Relaxed structures: Fm-3m Cu(111) on Pmmn TaNi3(010)

10 cells of Cu(111) on 3 of TaNi3(010), with [1-21] along [001]; the film is strained by +2.8% and −0.2% in the plane and −0.7% along its normal. The learned potential PET-MAD placed the film on the substrate, for up to three pairs of terminations. DFT then relaxed up to 6 Å on each side of the interface, with the rest of the substrate held and the rest of the film rigid, and the same atoms of each slab alone.

The slab of Pmmn TaNi3(010) alone (45 Ni and 15 Ta atoms), relaxed in r2SCAN+rVV10:
60
Lattice="0 4.4928 0 -12.5955 0 0 0 0 25.6" pbc="T T F"
Ni -8.399 0.766 7.21
Ni -4.201 0.766 7.21
Ni -0.003 0.766 7.21
Ta -10.496 3.851 7.32
Ta -6.298 3.851 7.32
Ta -2.099 3.851 7.32
Ni -10.498 1.552 8.399
Ni -6.3 1.552 8.399
Ni -2.101 1.552 8.399
Ni -8.399 2.939 8.403
Ni -4.2 2.939 8.403
Ni -0.002 2.939 8.403
Ta -8.401 0.681 9.665
Ta -4.203 0.681 9.665
Ta -0.004 0.681 9.665
Ni -10.499 3.685 9.692
Ni -6.301 3.685 9.692
Ni -2.102 3.685 9.692
Ni -10.497 1.541 10.966
Ni -6.298 1.541 10.966
Ni -2.1 1.541 10.966
Ni -8.398 2.96 10.952
Ni -4.199 2.96 10.952
Ni -0.001 2.96 10.952
Ni -8.397 0.814 12.219
Ni -4.199 0.814 12.219
Ni 0 0.814 12.219
Ta -10.496 3.817 12.219
Ta -6.298 3.817 12.219
Ta -2.099 3.817 12.219
Ni -10.496 1.538 13.478
Ni -6.298 1.538 13.478
Ni -2.099 1.538 13.478
Ni -8.397 2.963 13.474
Ni -4.198 2.963 13.474
Ni 0 2.963 13.474
Ni -10.496 3.686 14.734
Ni -6.297 3.686 14.734
Ni -2.099 3.686 14.734
Ta -8.397 0.679 14.762
Ta -4.198 0.679 14.762
Ta 0 0.679 14.762
Ni -10.496 1.549 15.979
Ni -6.297 1.549 15.979
Ni -2.099 1.549 15.979
Ni -8.396 2.956 15.952
Ni -4.198 2.956 15.952
Ni 0 2.956 15.952
Ta -10.496 3.836 17.233
Ta -6.297 3.836 17.233
Ta -2.099 3.836 17.233
Ni -8.397 0.811 17.367
Ni -4.198 0.811 17.367
Ni 0 0.811 17.367
Ni -10.496 1.59 18.41
Ni -6.297 1.591 18.41
Ni -2.099 1.59 18.41
Ni -8.397 2.967 18.362
Ni -4.198 2.967 18.362
Ni 0 2.967 18.362

The slab of Pmmn TaNi3(010) alone (45 Ni and 15 Ta atoms), relaxed in r2SCAN+rVV10:
60
Lattice="0 4.4928 0 -12.5955 0 0 0 0 25.6" pbc="T T F"
Ni -10.496 1.518 7.228
Ni -6.298 1.518 7.228
Ni -2.099 1.518 7.228
Ni -8.4 2.921 7.21
Ni -4.202 2.921 7.21
Ni -0.003 2.921 7.21
Ni -10.498 3.682 8.276
Ni -6.299 3.682 8.276
Ni -2.101 3.682 8.276
Ta -12.594 0.685 8.37
Ta -8.396 0.685 8.37
Ta -4.197 0.685 8.37
Ni -10.497 1.536 9.649
Ni -6.298 1.536 9.649
Ni -2.1 1.536 9.649
Ni -8.398 2.965 9.636
Ni -4.199 2.965 9.636
Ni -0.001 2.965 9.636
Ta -10.498 3.814 10.84
Ta -6.299 3.814 10.84
Ta -2.101 3.814 10.84
Ni -8.399 0.811 10.87
Ni -4.2 0.811 10.87
Ni -0.002 0.811 10.87
Ni -10.496 1.537 12.122
Ni -6.298 1.537 12.122
Ni -2.099 1.537 12.122
Ni -8.397 2.956 12.126
Ni -4.199 2.956 12.126
Ni 0 2.956 12.126
Ta -8.397 0.674 13.375
Ta -4.199 0.674 13.375
Ta 0 0.674 13.375
Ni -10.496 3.692 13.392
Ni -6.298 3.692 13.392
Ni -2.099 3.692 13.392
Ni -10.496 1.54 14.649
Ni -6.298 1.54 14.649
Ni -2.099 1.54 14.649
Ni -8.397 2.951 14.631
Ni -4.199 2.951 14.631
Ni 0 2.951 14.631
Ni -8.397 0.806 15.9
Ni -4.199 0.806 15.9
Ni 0 0.806 15.9
Ta -10.496 3.81 15.957
Ta -6.298 3.81 15.957
Ta -2.099 3.81 15.957
Ni -10.496 1.547 17.204
Ni -6.298 1.547 17.204
Ni -2.099 1.546 17.203
Ni -8.397 2.921 17.177
Ni -4.199 2.921 17.177
Ni 0 2.921 17.177
Ta -8.397 0.6 18.257
Ta -4.199 0.599 18.257
Ta 0 0.6 18.257
Ni -10.497 3.711 18.427
Ni -6.298 3.711 18.427
Ni -2.1 3.711 18.427

The slab of Pmmn TaNi3(010) alone (45 Ni and 15 Ta atoms), relaxed in r2SCAN+rVV10:
60
Lattice="0 4.4928 0 -12.5955 0 0 0 0 25.6" pbc="T T F"
Ni -12.593 2.906 6.77
Ni -8.395 2.906 6.77
Ni -4.196 2.906 6.77
Ni -8.397 0.746 7.699
Ni -4.198 0.746 7.699
Ni 0 0.746 7.699
Ta -10.494 3.84 7.827
Ta -6.295 3.84 7.827
Ta -2.097 3.84 7.827
Ni -10.495 1.55 8.975
Ni -6.297 1.55 8.975
Ni -2.098 1.55 8.975
Ni -12.594 2.914 9.09
Ni -8.396 2.914 9.09
Ni -4.197 2.914 9.09
Ta -8.398 0.677 10.247
Ta -4.2 0.677 10.247
Ta -0.001 0.677 10.247
Ni -10.498 3.688 10.272
Ni -6.299 3.688 10.272
Ni -2.1 3.688 10.272
Ni -10.496 1.536 11.54
Ni -6.298 1.536 11.54
Ni -2.099 1.536 11.54
Ni -8.398 2.959 11.541
Ni -4.199 2.959 11.541
Ni -0.001 2.959 11.541
Ni -8.397 0.814 12.797
Ni -4.199 0.814 12.797
Ni 0 0.814 12.797
Ta -10.496 3.817 12.797
Ta -6.298 3.817 12.797
Ta -2.099 3.817 12.797
Ni -10.496 1.539 14.055
Ni -6.297 1.539 14.055
Ni -2.099 1.539 14.055
Ni -8.397 2.958 14.052
Ni -4.198 2.958 14.052
Ni 0 2.959 14.053
Ni -10.496 3.689 15.319
Ni -6.297 3.689 15.319
Ni -2.099 3.689 15.319
Ta -8.396 0.671 15.351
Ta -4.198 0.671 15.351
Ta 0.001 0.671 15.351
Ni -8.396 2.914 16.506
Ni -4.197 2.914 16.506
Ni 0.001 2.914 16.506
Ni -10.495 1.564 16.621
Ni -6.297 1.563 16.621
Ni -2.098 1.564 16.621
Ta -10.495 3.868 17.761
Ta -6.297 3.867 17.761
Ta -2.098 3.868 17.761
Ni -12.594 0.755 17.917
Ni -8.396 0.754 17.917
Ni -4.198 0.754 17.917
Ni -12.594 2.928 18.822
Ni -8.398 2.928 18.822
Ni -4.197 2.927 18.822
